Relaxed structures: P6222 NbSi2(10-10) on P4/mmm K2PtCl4(111)

2 cells of NbSi2(10-10) on 1 of K2PtCl4(111), with [1-213] along [01-1]; the film is strained by +3.0% and −3.0% in the plane and +0.5% along its normal. The learned potential PET-MAD placed the film on the substrate, for up to three pairs of terminations. DFT then relaxed up to 6 Å on each side of the interface, with the rest of the substrate held and the rest of the film rigid, and the same atoms of each slab alone.

The interface (24 Cl, 12 K, 18 Nb, 6 Pt and 36 Si atoms), relaxed in r2SCAN+rVV10:
96
Lattice="8.063 0 0 -2.033 7.8024 0 0 0 44.8" pbc="T T F"
Cl 6.69 1.055 6.926
Cl 1.508 1.761 8.327
Cl 4.701 5.896 8.334
Pt -1.961 7.745 8.342
K 4.214 0.005 8.401
K 7.082 3.722 8.402
Cl -0.469 6.593 9.703
Cl 4.654 2.632 10.07
K 2.05 1.492 11.487
Pt 6.088 1.526 11.513
Cl -0.552 3.355 11.508
K 5.1 5.441 11.49
Cl 2.643 7.49 11.508
Cl 7.514 0.424 12.965
Cl 2.651 4.183 13.157
Cl 2.651 1.258 14.625
K 0.035 3.089 14.625
Pt 4.066 3.089 14.625
Cl 5.481 4.92 14.625
K 3.05 6.99 14.625
Cl 5.481 1.995 16.094
Cl 0.618 5.754 16.285
K 3.05 0.759 17.754
Cl 0.618 2.829 17.754
Pt 2.033 4.66 17.754
K 6.064 4.66 17.754
Cl 3.448 6.491 17.754
Cl 3.448 3.566 19.223
Cl -1.415 7.325 19.414
Pt 0.08 6.145 20.725
Cl 3.532 0.171 20.799
Cl 6.714 4.32 20.812
K 1.102 2.213 20.883
K 4.235 6.216 21.184
Cl 1.562 4.989 22.028
Cl 5.837 1.56 23.556
K -0.598 4.033 23.923
K 1.517 7.391 23.94
Cl 1.856 2.122 24.061
Cl 3.666 5.235 24.455
Cl -1.577 6.746 24.519
Pt 5.808 1.957 25.902
Nb 4.987 5.976 26.384
Nb 1.936 2.075 26.486
Si 0.922 4.229 27.161
Si 0.904 7.733 27.205
Si 5.85 3.826 27.266
Si 6.064 0.243 27.381
Si 0.476 0.113 27.639
Si 3.392 4.037 27.634
Nb 4.348 1.812 28.53
Nb -0.525 2.324 28.501
Nb -0.682 5.663 28.51
Nb 2.477 6.252 28.53
Si 1.911 2.065 29.269
Si 4.936 5.965 29.252
Si 5.975 0.364 29.935
Si 5.91 3.758 29.904
Si 0.948 4.258 29.901
Si 0.852 7.676 29.913
Nb 0.404 0.113 30.548
Nb 3.429 4.012 30.545
Si 4.289 1.682 31.238
Si -0.469 2.445 31.223
Si -0.743 5.577 31.215
Si 2.538 6.347 31.222
Si 1.91 2.062 31.898
Si 4.931 5.963 31.895
Nb 6.038 0.434 32.646
Nb 5.853 3.691 32.646
Nb 0.99 4.335 32.646
Nb 0.805 7.592 32.646
Si 0.407 0.11 33.42
Si 3.422 4.012 33.42
Si 4.377 1.804 34.059
Si -0.542 2.32 34.052
Si -0.671 5.705 34.059
Si 2.473 6.221 34.052
Nb 1.915 2.063 34.701
Nb 4.93 5.964 34.701
Si 6.072 0.503 35.324
Si 5.834 3.629 35.323
Si 1.024 4.405 35.324
Si 0.786 7.53 35.323
Si 0.412 0.11 36.191
Si 3.426 4.011 36.191
Nb 4.346 1.693 36.767
Nb -0.505 2.429 36.759
Nb -0.702 5.594 36.767
Nb 2.51 6.33 36.759
Si 1.919 2.06 37.529
Si 4.933 5.961 37.529
Si 6.344 0.43 37.892
Si 5.566 3.688 37.889
Si 1.296 4.331 37.892
Si 0.518 7.589 37.889

The slab of P4/mmm K2PtCl4(111) alone (24 Cl, 12 K and 6 Pt atoms), relaxed in r2SCAN+rVV10:
42
Lattice="8.063 0 0 -2.033 7.8024 0 0 0 32" pbc="T T F"
Cl 6.69 1.055 6.732
Cl 1.508 1.761 8.133
Cl 4.701 5.896 8.14
Pt -1.961 7.745 8.149
K 4.214 0.005 8.207
K 7.082 3.722 8.208
Cl -0.469 6.593 9.509
Cl 4.654 2.632 9.877
K 2.05 1.492 11.293
Pt 6.088 1.526 11.32
Cl -0.552 3.355 11.314
K 5.1 5.441 11.297
Cl 2.643 7.49 11.315
Cl 7.514 0.424 12.771
Cl 2.651 4.183 12.963
Cl 2.651 1.258 14.431
K 0.035 3.089 14.431
Pt 4.066 3.089 14.431
Cl 5.481 4.92 14.431
K 3.05 6.99 14.431
Cl 5.481 1.995 15.9
Cl 0.618 5.754 16.092
K 3.05 0.759 17.561
Cl 0.618 2.829 17.561
Pt 2.033 4.66 17.561
K 6.064 4.66 17.561
Cl 3.448 6.491 17.561
Cl 3.448 3.566 19.029
Cl -1.415 7.325 19.221
Cl 3.457 0.253 20.671
K 1 2.299 20.709
Cl 6.657 4.394 20.672
Pt 0.014 6.221 20.663
K 4.059 6.256 20.709
Cl 1.446 5.115 22.103
Cl 6.575 1.15 22.459
Pt 0.001 0.001 23.827
Cl 1.4 1.847 23.833
K -0.981 4.027 23.789
Cl 4.596 5.984 23.833
K 1.887 7.738 23.787
Cl -0.596 6.694 25.25

The strained slab of P6222 NbSi2(10-10) alone (18 Nb and 36 Si atoms), relaxed in r2SCAN+rVV10:
54
Lattice="8.063 0 0 -2.033 7.8024 0 0 0 25.6" pbc="T T F"
Nb 1.913 2.049 7.184
Nb 4.928 5.951 7.184
Si 5.975 0.363 7.603
Si 5.919 3.739 7.601
Si 0.928 4.264 7.603
Si 0.872 7.64 7.601
Si 0.406 0.099 8.179
Si 3.421 4 8.179
Nb 4.329 1.744 8.989
Nb -0.501 2.356 8.989
Nb -0.719 5.645 8.989
Nb 2.514 6.257 8.989
Si 1.914 2.05 9.828
Si 4.929 5.951 9.828
Si 5.998 0.366 10.385
Si 5.892 3.733 10.384
Si 0.95 4.267 10.385
Si 0.844 7.634 10.384
Nb 0.406 0.099 11.084
Nb 3.421 4 11.084
Si 4.3 1.658 11.71
Si -0.473 2.441 11.709
Si -0.748 5.559 11.71
Si 2.542 6.342 11.709
Si 1.914 2.049 12.42
Si 4.929 5.951 12.42
Nb 6.038 0.421 13.144
Nb 5.852 3.678 13.144
Nb 0.99 4.322 13.144
Nb 0.804 7.579 13.144
Si 0.407 0.097 13.917
Si 3.422 3.999 13.917
Si -0.543 2.307 14.55
Si 2.472 6.208 14.55
Si 4.376 1.791 14.557
Si -0.672 5.692 14.557
Nb 1.914 2.05 15.199
Nb 4.929 5.951 15.199
Si 6.072 0.491 15.822
Si 5.834 3.616 15.82
Si 1.024 4.392 15.822
Si 0.786 7.517 15.82
Si 0.411 0.097 16.689
Si 3.426 3.999 16.689
Nb 4.345 1.68 17.264
Nb -0.505 2.416 17.256
Nb -0.703 5.581 17.264
Nb 2.51 6.317 17.256
Si 1.918 2.047 18.027
Si 4.933 5.948 18.027
Si 6.344 0.417 18.39
Si 5.566 3.675 18.387
Si 1.296 4.318 18.39
Si 0.518 7.576 18.387

The interface (24 Cl, 12 K, 18 Nb, 6 Pt and 36 Si atoms), relaxed in r2SCAN+rVV10:
96
Lattice="8.063 0 0 -2.033 7.8024 0 0 0 44.8" pbc="T T F"
Cl 6.69 1.055 6.682
Cl 1.508 1.761 8.083
Cl 4.701 5.896 8.09
Pt -1.961 7.745 8.098
K 4.214 0.005 8.157
K 7.082 3.722 8.158
Cl -0.469 6.593 9.459
Cl 4.654 2.632 9.826
K 2.05 1.492 11.243
K 5.1 5.441 11.246
Pt 6.088 1.526 11.27
Cl -0.552 3.355 11.264
Cl 2.643 7.49 11.264
Cl 7.514 0.424 12.721
Cl 2.651 4.183 12.913
Cl 2.651 1.258 14.381
K 0.035 3.089 14.381
Pt 4.066 3.089 14.381
Cl 5.481 4.92 14.381
K 3.05 6.99 14.381
Cl 5.481 1.995 15.85
Cl 0.618 5.754 16.042
K 3.05 0.759 17.51
Cl 0.618 2.829 17.51
Pt 2.033 4.66 17.51
K 6.064 4.66 17.51
Cl 3.448 6.491 17.51
Cl 3.448 3.566 18.979
Cl -1.415 7.325 19.171
Cl 6.665 4.382 20.543
Cl 3.486 0.233 20.599
Pt 0.043 6.191 20.569
K 4.047 6.21 20.601
K 0.983 2.247 20.8
Cl 1.454 5.068 22.027
Cl 6.832 1.494 22.944
K 6.777 4.486 23.598
K 2.28 7.63 23.555
Cl -1.017 7.358 24.605
Cl 4.156 5.323 24.799
Cl 3.369 2.243 24.882
Pt 7.415 1.47 25.492
Si 1.354 4.447 26.396
Si 5.802 0.059 26.57
Si 6.445 3.3 26.588
Si 1.435 6.927 26.607
Nb 3.855 3.623 26.925
Nb -1.139 7.489 27.095
Si -0.125 1.834 27.881
Si -0.293 5.203 27.904
Si 3.005 5.814 28.001
Si 4.719 1.485 28.058
Si 2.323 1.641 28.309
Si 5.399 5.522 28.276
Nb 6.336 3.273 29.246
Nb 1.463 3.902 29.226
Nb 4.459 7.785 29.232
Nb 1.247 7.205 29.275
Si 3.889 3.594 29.982
Si -1.183 7.485 29.996
Si -0.184 5.283 30.648
Si 4.859 1.364 30.665
Si -0.099 1.904 30.662
Si 2.9 5.786 30.658
Nb 2.377 1.634 31.257
Nb 5.384 5.534 31.295
Si 6.533 0.059 31.976
Si 6.278 3.21 31.975
Si 1.485 3.96 31.976
Si 1.23 7.111 31.975
Si 3.881 3.583 32.638
Si -1.167 7.485 32.638
Nb 4.804 1.312 33.37
Nb -0.057 1.952 33.37
Nb -0.244 5.214 33.37
Nb 2.958 5.853 33.37
Si 2.375 1.631 34.169
Si 5.39 5.533 34.169
Si 6.379 3.295 34.822
Si 1.382 3.866 34.82
Si 1.331 7.196 34.822
Si 4.397 7.767 34.82
Nb 3.88 3.583 35.403
Nb -1.168 7.484 35.403
Si 0.015 1.972 36.243
Si 3.03 5.873 36.243
Si 4.736 1.303 36.252
Si -0.312 5.204 36.252
Si 2.368 1.623 36.815
Si 5.383 5.524 36.815
Nb 6.528 0.056 37.456
Nb 6.29 3.205 37.458
Nb 1.48 3.958 37.456
Nb 1.242 7.106 37.458
Si 3.868 3.475 38.153
Si -1.18 7.376 38.153

The strained slab of P6222 NbSi2(10-10) alone (18 Nb and 36 Si atoms), relaxed in r2SCAN+rVV10:
54
Lattice="8.063 0 0 -2.033 7.8024 0 0 0 25.6" pbc="T T F"
Si 6.698 0.463 6.872
Si 6.064 2.786 6.864
Si 1.65 4.364 6.872
Si 1.014 6.686 6.864
Nb 3.862 3.585 7.8
Nb -1.186 7.486 7.8
Si 4.814 1.331 8.4
Si -0.112 1.939 8.391
Si -0.235 5.231 8.4
Si 2.903 5.84 8.39
Si 2.353 1.636 8.871
Si 5.367 5.537 8.872
Nb 6.482 0.003 9.724
Nb 6.285 3.266 9.722
Nb 1.434 3.904 9.724
Nb 1.236 7.167 9.722
Si 3.86 3.586 10.506
Si -1.188 7.487 10.506
Si 4.842 1.368 11.163
Si -0.137 1.904 11.16
Si -0.206 5.269 11.163
Si 2.878 5.806 11.16
Nb 2.352 1.635 11.755
Nb 5.367 5.536 11.755
Si 6.513 0.06 12.472
Si 6.257 3.212 12.472
Si 1.464 3.961 12.472
Si 1.209 7.113 12.472
Si 3.86 3.585 13.135
Si -1.188 7.486 13.135
Nb 4.783 1.314 13.867
Nb -0.078 1.954 13.867
Nb -0.265 5.215 13.867
Nb 2.937 5.855 13.867
Si 2.354 1.633 14.666
Si 5.369 5.534 14.666
Si 6.358 3.297 15.318
Si 1.361 3.867 15.317
Si 1.31 7.198 15.318
Si 4.376 7.768 15.317
Nb 3.859 3.584 15.899
Nb -1.189 7.485 15.899
Si 4.715 1.304 16.749
Si -0.006 1.973 16.739
Si -0.333 5.205 16.749
Si 3.009 5.875 16.739
Si 2.347 1.624 17.311
Si 5.362 5.525 17.311
Nb 6.507 0.058 17.952
Nb 6.269 3.206 17.954
Nb 1.459 3.959 17.952
Nb 1.221 7.107 17.954
Si 3.847 3.476 18.649
Si -1.201 7.377 18.649
